Relaxed surfaces of Hf2Zr8ZnSb5 (I422)

Miller indices refer to the conventional cell with roughly a = 11.2 Å, c = 5.6 Å. A slab's termination, or an adsorbate's site, needn't be the most stable one. Unless it was free, the lattice is the bulk crystal's, which may come from another functional.

A (001) slab (8 Hf, 20 Sb, 4 Zn and 32 Zr atoms), relaxed in r2SCAN with the first 32 atoms held:
64
Lattice="11.131 0 0 0 11.131 0 0 0 24.7943" pbc="T T F"
Sb 7.373 1.807 10.323
Zr 4.709 3.139 10.289
Sb 1.807 3.758 10.323
Zr 7.992 4.709 10.289
Zr 3.139 6.422 10.289
Sb 9.324 7.373 10.323
Zr 6.422 7.992 10.289
Sb 3.758 9.324 10.323
Zr 2.426 0.856 10.357
Zr 10.275 2.426 10.357
Zr 0.856 8.705 10.357
Zr 8.705 10.275 10.357
Zn 0 0 11.717
Hf 5.565 0 11.717
Hf 0 5.565 11.717
Sb 5.565 5.565 11.717
Zr 8.705 0.856 13.077
Sb 3.758 1.807 13.111
Zr 0.856 2.426 13.077
Zr 6.422 3.139 13.145
Sb 9.324 3.758 13.111
Zr 3.139 4.709 13.145
Zr 7.992 6.422 13.145
Sb 1.807 7.373 13.111
Zr 4.709 7.992 13.145
Zr 10.275 8.705 13.077
Sb 7.373 9.324 13.111
Zr 2.426 10.275 13.077
Sb 0 0 14.506
Hf 5.565 0 14.506
Hf 0 5.565 14.506
Zn 5.565 5.565 14.506
Sb 3.745 1.829 7.414
Sb 9.302 3.745 7.414
Sb 1.829 7.386 7.414
Sb 7.386 9.302 7.414
Zr 8.581 0.854 7.764
Zr 0.854 2.55 7.764
Zr 6.386 3.124 7.757
Zr 3.124 4.745 7.757
Zr 8.007 6.386 7.757
Zr 4.745 8.007 7.757
Zr 10.277 8.581 7.764
Zr 2.55 10.277 7.764
Hf 5.565 0 8.745
Hf 0 5.565 8.745
Sb 0 0 8.771
Zn 5.565 5.565 8.819
Zr 2.506 0.802 15.849
Zr 10.329 2.506 15.849
Zr 4.777 3.104 15.828
Zr 8.027 4.777 15.828
Zr 3.104 6.354 15.828
Zr 6.354 8.027 15.828
Zr 0.802 8.625 15.849
Zr 8.625 10.329 15.849
Sb 7.436 1.872 15.906
Sb 1.872 3.695 15.906
Sb 9.259 7.436 15.906
Sb 3.695 9.259 15.906
Zn 0 0 17.248
Hf 5.565 0 17.179
Hf 0 5.565 17.179
Sb 5.565 5.565 17.307

A (411) slab (10 Hf, 25 Sb, 5 Zn and 40 Zr atoms), relaxed in r2SCAN with the first 24 atoms held:
80
Lattice="11.4864 0 0 1.3311 12.3787 0 0 0 26.1534" pbc="T T F"
Sb 11.136 8.552 11.089
Hf 2.697 4.715 11.239
Sb 3.362 10.904 11.239
Zr 7.974 9.308 11.363
Zr 6.825 1.631 12.36
Zn 0 0 12.454
Hf 0.666 6.189 12.454
Sb 3.712 2.352 12.605
Zr 10.236 11.087 12.829
Zr 5.163 9.297 12.923
Zr 9.176 4.33 13.014
Sb 3.432 6.889 13.03
Sb 7.354 6.965 13.093
Zr 1.561 9.559 13.139
Zr 5.673 4.521 13.171
Zr 0.6 2.73 13.265
Sb 7.074 11.502 13.519
Sb 9.455 1.475 13.669
Hf 10.121 7.664 13.669
Zr 3.912 12.258 13.793
Zr 2.763 4.581 14.79
Zn 7.424 2.95 14.884
Hf 8.09 9.139 14.884
Sb 11.136 5.302 15.034
Zn 9.518 6.192 7.723
Zr 4.41 8.279 7.746
Sb 1.535 9.092 7.71
Hf 10.151 12.214 7.655
Sb 11.442 1.017 8.126
Zr 6.808 5.047 8.119
Sb 4.045 1.129 8.176
Zr 7.165 11.009 8.208
Zr 9.599 3.508 8.31
Zr 1.797 3.39 8.363
Sb 7.343 7.998 8.413
Zr 3.623 11.152 8.422
Zr 10.032 9.226 8.512
Sb 3.696 5.62 8.605
Hf 6.922 1.759 8.785
Zr 12.152 6.373 8.935
Hf 4.782 3.265 10.033
Zn 5.426 9.472 10.036
Zr 12.184 11.051 9.957
Sb 9.1 11.779 10.244
Zr 2.8 8.162 10.371
Zr 9.162 6.425 10.46
Zr 1.75 1.402 10.555
Sb 7.538 3.928 10.647
Zr 9.73 1.582 10.714
Sb 11.359 4.071 10.653
Zr 5.673 6.631 10.663
Zr 6.002 12.178 10.837
Zr 4.815 1.64 15.248
Zr 12.584 12.263 15.397
Zr 5.12 7.267 15.491
Sb 10.911 9.791 15.459
Sb 3.252 9.943 15.493
Zr 7.649 0.134 15.598
Zr 1.637 7.469 15.643
Zr 8.042 5.674 15.734
Sb 1.667 2.088 15.885
Sb 5.369 4.373 16.101
Hf 6.008 10.594 16.11
Zr 10.052 2.848 16.18
Zr 10.148 7.523 17.262
Hf 3.85 12.119 17.357
Zn 3.449 5.899 17.492
Sb 7.119 8.261 17.546
Zr 7.215 2.692 17.657
Zr 0.828 4.735 17.684
Zr 9.011 10.495 17.749
Zr 1.146 10.308 17.788
Sb 5.406 0.378 17.929
Sb 9.512 0.473 17.988
Zr 3.535 2.91 17.951
Zr 4.044 8.718 17.973
Sb 9.262 4.773 18.416
Zr 6.389 5.63 18.41
Hf 0.626 1.684 18.488
Sb 1.297 7.532 18.665

A (101) slab (6 Hf, 15 Sb, 3 Zn and 24 Zr atoms), relaxed in r2SCAN with the first 18 atoms held:
48
Lattice="8.3502 0 0 0.9313 8.2981 0 0 0 29.192" pbc="T T F"
Zr 3.386 7.238 11.719
Zr 8.712 3.578 12.486
Sb 6.038 7.822 12.943
Zr 3.596 2.067 13.19
Sb 0.931 0.833 13.38
Hf 5.572 4.982 13.38
Zr 8.689 6.62 13.57
Sb 2.697 4.836 13.817
Zr 6.617 1.705 14.273
Zr 3.573 7.406 15.04
Sb 7.515 4.295 15.436
Zr 1.501 2.49 15.744
Zn 0 0 15.873
Hf 4.641 4.149 15.873
Zr 6.639 7.084 16.002
Sb 4.175 1.309 16.31
Zr 1.523 5.573 16.706
Zr 6.849 1.913 17.473
Zr 2.129 5.323 7.904
Sb 2.75 2.506 8.048
Sb 6.893 1.189 8.073
Hf 7.674 6.623 8.34
Zr 5.403 3.766 8.486
Zr 1.188 0.008 8.723
Sb 4.594 6.581 8.733
Zr 8.456 3.428 9.329
Zr 4.451 0.858 9.902
Sb 1.012 5.966 10.572
Zr 3.322 4.092 10.714
Hf 6.503 5.801 10.834
Zn 1.842 1.661 10.881
Zr 7.504 0.446 11.04
Sb 6.012 2.963 11.367
Sb 4.201 6.178 17.891
Zr 1.768 0.414 18.189
Hf 3.713 3.322 18.428
Sb 8.346 7.449 18.38
Zr 6.807 4.933 18.592
Sb 0.846 3.183 18.708
Zr 4.765 0.05 19.375
Zr 1.805 5.68 19.984
Zr 8.06 0.892 20.608
Sb 5.617 2.614 20.586
Zr 4.76 5.412 20.835
Hf 2.531 2.587 20.94
Zn 7.439 6.581 20.905
Sb 3.287 8 21.226
Zr 8.126 3.919 21.446

A (321) slab (8 Hf, 20 Sb, 4 Zn and 32 Zr atoms), relaxed in r2SCAN with the first 32 atoms held:
64
Lattice="8.3502 0 0 3.6937 15.3192 0 0 0 24.7873" pbc="T T F"
Sb 2.312 7.845 10.201
Hf 3.709 3.149 10.368
Zn 5.556 10.809 10.368
Zr 8.011 6.525 10.507
Zr 7.29 13.145 10.472
Zr 1.501 0.411 10.609
Sb 9.185 3.545 10.605
Zr 8.198 9.804 11.06
Zr 10.31 14.125 11.059
Zr 6.849 1.974 11.546
Sb 5.653 5.009 11.482
Zr 4.964 8.198 11.51
Zr 2.914 10.674 11.581
Hf 2.778 5.405 11.718
Sb 4.625 13.064 11.718
Sb 4.175 0.709 11.885
Sb 8.8 12.355 12.902
Zn 0 0 13.069
Hf 1.847 7.66 13.069
Zr 1.733 2.335 13.173
Zr 6.148 11.035 13.208
Zr 7.988 4.921 13.31
Sb 7.322 8.055 13.306
Zr 4.754 3.316 13.76
Zr 6.336 14.314 13.761
Zr 4.987 6.485 14.247
Sb 3.79 9.519 14.183
Zr 3.102 12.709 14.211
Zr 9.402 15.184 14.282
Sb 7.419 2.255 14.419
Hf 9.266 9.915 14.419
Sb 2.312 5.219 14.586
Sb 10.038 10.977 7.396
Sb 4.128 3.572 7.483
Zn 7.517 5.973 7.752
Zr 9.223 8.219 7.829
Sb 6.435 14.337 7.839
Zr 7.004 11.332 8.026
Zr 1.648 2.036 8.087
Hf 9.268 13.472 8.318
Zr 1.77 5.207 8.409
Zr 3.919 9.527 8.505
Sb 7.45 0.486 8.686
Zr 6.808 3.559 8.833
Sb 6.558 8.495 8.783
Zr 4.054 12.74 8.84
Zr 4.704 6.152 8.948
Hf 4.61 0.925 8.965
Zn 6.439 4.588 15.818
Zr 8.244 6.861 15.833
Hf 8.404 12.149 15.826
Zr 0.616 0.266 15.896
Zr 6.178 9.552 15.972
Sb 5.551 12.597 16.114
Zr 8.964 3.674 16.346
Zr 2.845 7.823 16.336
Hf 7.445 14.899 16.48
Zr 3.002 11.051 16.692
Zr 5.894 1.848 16.796
Zr 3.946 4.749 16.882
Sb 10.262 14.079 16.939
Sb 2.858 2.088 17.199
Sb 5.528 7.073 17.259
Sb 8.902 9.508 17.312

A (210) slab (10 Hf, 25 Sb, 5 Zn and 40 Zr atoms), relaxed in r2SCAN:
80
Lattice="5.5773 0 0 0 24.8896 0 0 0 26.5722" pbc="T T F"
Sb 4.191 19.951 7.542
Zr 1.422 10.804 7.796
Zr 1.419 14.011 7.821
Sb 2.729 5.002 8
Sb 4.197 9.071 8.045
Sb 4.17 0.716 8.107
Zr 1.341 2.401 8.241
Zn 5.553 5.02 8.456
Zr 4.215 12.047 8.536
Hf 0.025 17.546 8.479
Hf 2.796 17.543 8.519
Zr 4.162 22.683 8.456
Zr 1.352 7.637 8.556
Sb 4.211 15.004 8.86
Zr 1.443 20.651 8.876
Zr 1.473 24.154 9.15
Zr 4.152 3.067 9.992
Zr 4.148 6.803 10.039
Sb 1.433 12.428 10.143
Hf 0.006 9.938 10.621
Hf 2.797 9.896 10.626
Zr 1.367 15.332 10.649
Zr 4.129 19.821 10.58
Zr 1.393 4.551 10.771
Sb 1.373 18.367 10.825
Sb 1.373 1.571 10.938
Sb 0.026 22.343 10.921
Zn 2.784 22.349 10.93
Zr 4.162 0.019 11.128
Zr 4.244 13.242 11.402
Sb 1.359 7.472 11.452
Zr 4.214 16.811 11.488
Sb 4.182 4.9 12.383
Zr 1.432 20.56 12.783
Zr 1.43 24.156 12.774
Zr 1.362 12.384 12.99
Zr 4.148 7.793 13.091
Sb 4.183 10.789 13.09
Hf 2.781 2.489 13.286
Hf 5.569 2.489 13.286
Zn 0.019 14.934 13.286
Sb 2.772 14.934 13.286
Sb 4.183 19.079 13.482
Zr 4.148 22.075 13.481
Zr 1.362 17.484 13.583
Zr 1.43 5.711 13.798
Zr 1.432 9.307 13.789
Sb 4.182 0.078 14.189
Zr 4.214 13.056 15.084
Sb 1.359 22.396 15.12
Zr 4.244 16.625 15.171
Zr 4.162 4.959 15.444
Sb 1.373 3.407 15.635
Zn 2.784 7.519 15.643
Sb 0.026 7.524 15.651
Sb 1.373 11.501 15.747
Zr 1.393 0.427 15.801
Zr 1.367 14.536 15.924
Hf 2.797 19.971 15.946
Zr 4.129 10.047 15.992
Hf 0.006 19.93 15.951
Sb 1.433 17.439 16.429
Zr 4.148 23.065 16.533
Zr 4.152 1.911 16.581
Zr 1.473 5.714 17.423
Zr 1.443 9.216 17.696
Sb 4.211 14.864 17.712
Zr 4.215 17.821 18.037
Zr 1.352 22.23 18.016
Zr 4.162 7.184 18.116
Hf 0.025 12.321 18.093
Hf 2.796 12.324 18.054
Zn 5.553 24.848 18.116
Zr 1.341 2.577 18.331
Sb 4.17 4.262 18.465
Sb 4.197 20.796 18.527
Sb 2.729 24.866 18.572
Zr 1.419 15.856 18.751
Zr 1.422 19.063 18.776
Sb 4.191 9.916 19.03

A (211) slab (6 Hf, 15 Sb, 3 Zn and 24 Zr atoms), relaxed in r2SCAN with the first 20 atoms held:
48
Lattice="8.3502 0 0 -2.7939 11.1415 0 0 0 26.0683" pbc="T T F"
Sb 5.106 4.674 11.141
Zr -0.569 5.985 11.118
Sb 6.038 0.865 11.237
Zr 0.592 10.651 11.214
Sb -1.766 8.944 11.792
Zn 0.931 3.7 12.117
Hf 3.709 9.271 12.117
Zr 3.573 2.557 12.545
Zr 0.339 0.89 12.592
Zr 2.665 5.94 12.785
Zr 6.639 3.274 13.261
Zr 0.569 8.415 13.544
Zr 5.685 6.749 13.592
Sb 0 5.56 13.974
Hf 2.778 11.131 13.974
Sb 2.697 0.316 14.3
Zr -2.432 9.705 14.832
Zr 1.523 3.23 14.928
Sb 3.244 8.395 14.854
Sb 4.175 4.586 14.95
Sb 5.073 8.493 7.588
Zr 2.551 7.001 7.855
Sb 0.05 5.357 8.133
Hf 5.496 5.359 8.379
Zn 0.13 10.931 8.462
Zr -0.598 8.262 8.896
Zr 2.691 9.907 8.902
Zr 4.595 2.235 9.147
Zr 5.645 10.655 9.611
Zr 2.471 4.753 9.85
Zr 7.518 3.095 9.869
Sb 1.837 1.84 10.044
Hf 4.633 7.346 10.259
Sb 1.749 7.764 10.657
Sb 7.538 1.495 15.428
Hf 4.643 1.913 15.831
Zn -0.905 7.446 15.91
Zr 6.767 4.561 16.309
Zr 1.726 6.24 16.267
Zr 0.819 9.655 16.452
Zr 4.83 7.012 16.898
Zr 1.536 0.983 17.194
Zr 3.797 10.526 17.173
Hf 3.859 3.905 17.741
Sb 0.909 3.891 17.924
Sb -1.948 9.35 17.85
Zr 6.732 2.271 18.235
Sb 4.22 0.781 18.511

A (111) slab (10 Hf, 25 Sb, 5 Zn and 40 Zr atoms), relaxed in r2SCAN with the first 27 atoms held:
80
Lattice="12.4501 0 0 -2.4985 12.1968 0 0 0 25.7624" pbc="T T F"
Sb 9.715 0.451 11.436
Sb 3.985 8.688 11.436
Zr 9.004 5.808 12.106
Zr -1.375 8.284 12.051
Sb 5.234 0.809 12.234
Zr 3.446 5.913 12.342
Zr -0.156 1.56 12.398
Hf 0 5.079 12.574
Zn 6.225 5.079 12.574
Sb -1.249 11.178 12.574
Hf 4.976 11.178 12.574
Zr 7.6 2.524 12.806
Zr 1.56 10.318 12.751
Sb 2.24 3.251 12.914
Zr 6.381 7.947 13.042
Zr 8.392 10.474 13.098
Sb 10.21 3.609 13.712
Sb 0.991 7.569 13.712
Zr 4.85 3.205 14.326
Zr 2.779 0.729 14.381
Sb 8.96 7.926 14.509
Zr 9.672 0.834 14.617
Zr 3.57 8.678 14.673
Zn 0 0 14.849
Hf 6.225 0 14.849
Hf -1.249 6.098 14.849
Sb 4.976 6.098 14.849
Sb 5.234 10.96 7.645
Sb 1.257 9.158 7.7
Zr 11.543 3.932 7.787
Zr 1 6.175 7.827
Zn 8.736 3.055 7.929
Hf 2.428 3.103 7.959
Zr 5.882 4.017 7.981
Zr -0.314 11.719 8.035
Hf 7.728 8.913 8.059
Sb 4.636 1.302 8.319
Zr 10.004 0.42 8.395
Zr 4.055 8.393 8.397
Zr 8.897 5.949 8.497
Zr -1.56 8.429 8.57
Sb 0.231 1.541 9.129
Sb 3.55 5.561 9.133
Zr 7.329 1.144 9.71
Zr 2.779 10.874 9.768
Sb -1.04 5.926 10.033
Zr 9.649 10.946 10.026
Zr 6.127 6.679 10.091
Hf 6.298 10.103 10.224
Sb 7.501 4.048 10.302
Hf 1.259 4.084 10.271
Zn 0.011 10.158 10.295
Zr 10.293 3.193 10.449
Zr 1.365 7.663 10.468
Zr 2.636 0.839 10.733
Sb 8.511 8.304 10.707
Zr 4.663 3.369 10.799
Zr 7.791 5.246 15.001
Zr -1.131 9.651 15.058
Sb 6 10.328 15.138
Zr 0.15 2.867 15.364
Zr 2.146 5.37 15.423
Sb 7.223 2.5 15.917
Sb 1.479 10.715 15.931
Zr 8.594 10.369 16.59
Zr 6.481 7.84 16.678
Sb 2.83 2.76 16.812
Zr 9.79 3.674 16.833
Zr 0.815 7.944 16.831
Zr 1.591 0.025 17.16
Hf 5.054 0.953 17.184
Zr 5.25 4.466 17.201
Zn 3.672 7.148 17.176
Hf 9.853 7.173 17.213
Zr 8.31 0.208 17.328
Sb 11.17 1.087 17.385
Sb -0.231 5.262 17.418
Zr 3.954 10.072 17.368
Sb 7.745 5.572 18.136
Sb -1.455 9.555 18.144

A (411) slab (10 Hf, 25 Sb, 5 Zn and 40 Zr atoms), relaxed in r2SCAN with the first 28 atoms held:
80
Lattice="11.4864 0 0 1.3311 12.3787 0 0 0 27.0257" pbc="T T F"
Zr 6.874 5.188 11.396
Zr 1.801 3.397 11.489
Sb 11.557 0.989 11.597
Zr 7.145 10.809 11.581
Sb 3.992 1.066 11.66
Zr 9.685 3.66 11.705
Zr 3.642 11 11.738
Zr 10.055 9.209 11.831
Sb 3.712 5.602 12.086
Hf 6.759 1.765 12.236
Sb 7.424 7.954 12.236
Zr 12.037 6.359 12.36
Zr 12.218 11.06 13.356
Hf 4.728 3.24 13.451
Zn 5.393 9.429 13.451
Sb 9.105 11.781 13.601
Zr 2.812 8.138 13.825
Zr 9.225 6.347 13.919
Zr 1.752 1.38 14.011
Sb 7.494 3.939 14.027
Sb 11.416 4.015 14.09
Zr 5.623 6.61 14.135
Zr 9.735 1.571 14.168
Zr 5.993 12.159 14.261
Sb 11.136 8.552 14.516
Hf 2.697 4.715 14.666
Sb 3.362 10.904 14.666
Zr 7.974 9.308 14.79
Zr 8.665 0.588 7.889
Hf 2.735 9.246 8.64
Zn 2.103 3.209 8.735
Zr 8.547 5.277 8.727
Sb 5.622 6.079 8.712
Zr 10.792 2.119 9.029
Sb 5.351 10.41 9.144
Sb 9.433 10.428 9.148
Zr 11.246 8.011 9.2
Zr 5.984 0.364 9.258
Zr 2.221 0.53 9.331
Zr 7.67 8.139 9.415
Sb 11.437 5.022 9.48
Zr 2.614 6.279 9.51
Sb 7.741 2.689 9.67
Hf 12.28 11.173 9.747
Zr 4.707 3.398 9.954
Zr 4.771 8.069 10.945
Hf 8.8 0.282 10.976
Zn 9.486 6.502 11.038
Sb 1.675 8.834 11.234
Zr 6.882 1.624 15.796
Zn 11.48 0.035 15.866
Hf 12.15 6.198 15.923
Sb 3.74 2.372 16.021
Zr 10.213 11.149 16.252
Zr 9.178 4.352 16.447
Zr 5.179 9.282 16.374
Sb 3.466 6.863 16.452
Sb 7.341 7.003 16.483
Zr 5.69 4.554 16.588
Zr 1.532 9.576 16.588
Zr 0.687 2.762 16.739
Sb 7.059 11.508 16.85
Hf 10.089 7.675 17.113
Zr 3.971 12.252 17.148
Sb 9.513 1.51 17.328
Zn 7.358 3.018 18.245
Zr 2.791 4.613 18.256
Hf 7.916 9.167 18.357
Sb 11.17 5.177 18.537
Zr 4.867 1.746 18.655
Zr 1.508 7.507 18.749
Zr 1.317 12.106 18.668
Zr 5.238 7.327 18.758
Sb 3.421 9.839 18.95
Sb 10.825 9.865 18.922
Zr 8.834 12.28 18.947
Zr 8.153 5.852 18.979
Sb 1.928 1.824 19.365
Hf 5.983 11.136 19.444
Sb 5.474 4.542 19.654

A (100) slab (4 Hf, 10 Sb, 2 Zn and 16 Zr atoms), relaxed in r2SCAN:
32
Lattice="5.5773 0 0 0 11.131 0 0 0 25.418" pbc="T T F"
Zr 4.244 0.695 7.725
Zr 1.334 10.436 7.725
Sb 4.18 3.576 8.106
Sb 1.397 7.555 8.106
Zr 1.355 2.356 8.927
Zr 4.222 8.775 8.927
Hf 0 5.565 9.803
Hf 2.789 5.565 9.8
Zn 0 0 10.099
Sb 2.789 0 10.084
Zr 4.229 2.404 10.881
Zr 1.349 8.727 10.881
Sb 1.409 3.729 11.598
Sb 4.168 7.402 11.598
Zr 1.358 0.854 12.488
Zr 4.219 10.277 12.488
Zr 4.147 4.712 12.93
Zr 1.431 6.419 12.93
Sb 4.198 1.836 13.82
Sb 1.38 9.295 13.82
Zr 1.44 3.161 14.537
Zr 4.137 7.97 14.537
Sb 0 5.565 15.334
Zn 2.789 5.565 15.319
Hf 0 0 15.618
Hf 2.789 0 15.615
Zr 4.143 3.209 16.491
Zr 1.434 7.922 16.491
Sb 1.391 1.989 17.312
Sb 4.186 9.142 17.312
Zr 1.455 4.871 17.693
Zr 4.122 6.26 17.693

A (101) slab (12 Hf, 30 Sb, 6 Zn and 48 Zr atoms), relaxed in r2SCAN with the first 40 atoms held:
96
Lattice="8.3502 0 0 -1.8626 16.5962 0 0 0 29.9591" pbc="T T F"
Zr 6.639 5.74 11.719
Zr 5.708 14.039 11.719
Zr 3.596 0.039 12.486
Zr 2.665 8.338 12.486
Sb 7.515 3.17 12.943
Sb 6.584 11.469 12.943
Zr 1.523 4.955 13.19
Zr 0.592 13.253 13.19
Hf 4.641 3.316 13.38
Sb 0 7.465 13.38
Hf 3.709 11.615 13.38
Sb -0.931 15.764 13.38
Zr 6.617 0.401 13.57
Zr 5.685 8.699 13.57
Sb 4.175 6.157 13.817
Sb 3.244 14.455 13.817
Zr 1.501 1.913 14.273
Zr 0.569 10.211 14.273
Zr 6.827 5.573 15.04
Zr 5.895 13.871 15.04
Sb 4.175 1.309 15.436
Sb 3.244 9.607 15.436
Zr 1.711 7.084 15.744
Zr 0.779 15.383 15.744
Zn 0 0 15.873
Hf 3.709 4.149 15.873
Zn -0.931 8.298 15.873
Hf 2.778 12.447 15.873
Zr 6.849 2.49 16.002
Zr 5.918 10.788 16.002
Sb 0.835 4.295 16.31
Sb -0.097 12.593 16.31
Zr 4.777 7.406 16.706
Zr 3.846 15.704 16.706
Zr 1.733 1.705 17.473
Zr 0.802 10.003 17.473
Sb 5.653 4.836 17.929
Sb 4.722 13.134 17.929
Zr -0.339 6.62 18.176
Zr -1.27 14.918 18.176
Zr 4.562 6.782 7.9
Sb 1.016 1.5 8.051
Sb 1.835 5.832 8.051
Sb 0.057 9.856 8.072
Sb 0.964 14.195 8.227
Hf 5.542 9.71 8.351
Hf 6.563 1.626 8.452
Zr 3.398 3.324 8.5
Zr 2.371 11.627 8.458
Sb 6.099 4.497 8.73
Zr 7.538 7.113 8.736
Sb 5.052 12.783 8.8
Zr 6.561 15.31 8.777
Zr 2.496 8.575 9.33
Zr 3.407 0.292 9.367
Zr 0.389 3.928 9.899
Zr -0.59 12.257 9.918
Sb 4.182 16.251 10.515
Sb 5.107 7.943 10.576
Zr 3.5 5.44 10.702
Zr 2.636 13.721 10.758
Hf 5.547 2.503 10.858
Zn 0.925 6.64 10.876
Hf 4.616 10.753 10.85
Zn 0.023 14.916 10.882
Zr 0.352 0.846 11.018
Zr -0.594 9.18 11.041
Sb 2.663 2.652 11.374
Sb 1.738 10.957 11.362
Sb 7.39 0.832 18.377
Hf 2.772 4.986 18.406
Sb 6.464 9.15 18.384
Hf 1.834 13.285 18.433
Zr 4.743 2.071 18.569
Zr 3.791 10.389 18.603
Sb 2.328 7.81 18.72
Sb 1.376 16.122 18.72
Zr -0.36 3.548 19.268
Zr -1.273 11.892 19.366
Zr 4.937 7.162 20.001
Zr 3.958 15.464 19.988
Sb 2.28 3.02 20.51
Zr -0.049 8.688 20.585
Sb 1.359 11.323 20.605
Zr 0.761 0.448 20.671
Zr 4.986 4.152 20.848
Hf 1.917 6.03 20.938
Zn 5.517 9.954 20.909
Zr 4.039 12.485 20.852
Zn 6.405 1.643 20.999
Hf 0.996 14.382 20.966
Sb 6.448 14.232 21.21
Sb 7.383 5.939 21.326
Zr 2.948 8.965 21.444
Zr 3.825 0.705 21.455
Zr -0.145 3.281 22.176

A (110) slab (4 Hf, 10 Sb, 2 Zn and 16 Zr atoms), relaxed in r2SCAN with the first 11 atoms held:
32
Lattice="5.5773 0 0 2.7886 7.8708 0 0 0 29.1272" pbc="T T F"
Zr 1.36 2.321 12.546
Zr 7.006 5.55 12.546
Sb 4.183 3.935 12.815
Zr 4.217 1.11 13.756
Zr 4.149 6.761 13.756
Sb 1.394 1.38 15.371
Hf 2.789 3.935 15.371
Hf 5.577 3.935 15.371
Sb 6.972 6.491 15.371
Zr 4.149 1.11 16.985
Zr 4.217 6.761 16.985
Sb 4.182 1.386 7.457
Sb 4.184 6.484 7.457
Hf 2.817 3.932 7.722
Hf 5.549 3.939 7.722
Zr 1.361 1.163 8.928
Zr 7.005 6.707 8.928
Sb 1.394 3.935 10.144
Zr 4.235 2.353 10.324
Zr 4.131 5.517 10.324
Sb 2.789 0 11.349
Zn 0 0 11.355
Sb 4.183 3.935 17.956
Zr 1.422 2.365 18.246
Zr 6.944 5.506 18.246
Sb 0 0 19.232
Zn 2.789 0 19.214
Zr 4.127 2.248 20.438
Zr 4.239 5.623 20.438
Sb 1.394 3.935 20.964
Zr 1.452 0.732 21.565
Zr 6.914 7.138 21.565

A (312) slab (10 Hf, 25 Sb, 5 Zn and 40 Zr atoms), relaxed in r2SCAN with the first 30 atoms held:
80
Lattice="8.3502 0 0 -3.7252 18.93 0 0 0 25.5395" pbc="T T F"
Hf 3.709 4.003 10.92
Zr 4.777 7.363 10.866
Zr 0.802 10.071 10.922
Hf 1.847 13.467 10.92
Sb 4.175 1.147 11.247
Sb 0.835 4.258 11.304
Zr 6.849 2.436 11.482
Zr 3.823 10.705 11.872
Zr 4.033 16.082 11.928
Zn 0 0 12.013
Sb -1.863 9.465 12.013
Zr -1.293 12.349 12.152
Zr -1.083 17.725 12.208
Zr -0.339 6.993 12.491
Sb 5.653 5.207 12.723
Sb 2.312 8.318 12.78
Zr 1.733 2.066 13.107
Hf 2.778 5.462 13.106
Hf 0.916 14.927 13.106
Zr 1.983 18.288 13.052
Sb 1.381 12.072 13.433
Sb -1.959 15.183 13.489
Zr 4.056 13.361 13.668
Zr 4.754 2.7 14.057
Zr 4.964 8.077 14.114
Sb 7.419 1.46 14.199
Zn 5.556 10.925 14.199
Zr -0.362 4.344 14.338
Zr -0.152 9.72 14.394
Zr -3.133 17.918 14.677
Sb -0.044 6.616 7.471
Zn -1.709 15.861 7.627
Zr 5.596 7.784 7.845
Zr -2.525 13.196 7.78
Zr 0.331 9.49 7.95
Zr 0.84 14.832 8.074
Zr 1.425 4.165 8.327
Sb 7.445 2.352 8.441
Sb 4.092 5.359 8.369
Hf 2.992 12.19 8.589
Hf 4.563 2.336 8.693
Zr 3.803 15.272 8.794
Zr -0.059 18.063 8.812
Sb 3.188 9.306 8.999
Sb -0.031 12.235 9.082
Zr 5.942 10.483 9.386
Zr 6.793 5.147 9.646
Sb -2.814 17.537 9.628
Zr 2.865 18.769 9.704
Zn -0.907 7.954 9.895
Zr 1.553 1.501 9.976
Zr 1.726 6.811 9.988
Zr -1.25 15.033 10.322
Sb 4.728 13.226 10.627
Sb 1.412 16.346 10.625
Sb 2.87 16.111 14.836
Sb 3.227 0.326 14.884
Hf 1.804 6.891 15.286
Zr -1.057 13.006 15.298
Hf -0.023 16.469 15.298
Zr 2.91 10.383 15.387
Sb 2.31 3.98 15.552
Sb -1.057 7.155 15.606
Zr 4.9 5.406 15.814
Zr 1.974 13.685 16.218
Zr 5.797 0.062 16.274
Zn 6.423 3.048 16.545
Zr 5.231 15.305 16.457
Zr 0.744 1.677 16.582
Sb 4.641 12.445 16.635
Zr 6.113 9.797 16.69
Sb 3.802 8.022 17.041
Sb 0.436 11.164 17.072
Zr 0.047 4.987 17.227
Zr 3.816 2.153 17.253
Hf 0.866 8.43 17.351
Hf -0.874 18.117 17.491
Zr 2.057 16.359 17.728
Sb 4.553 17.992 17.75
Sb -0.483 14.972 17.761
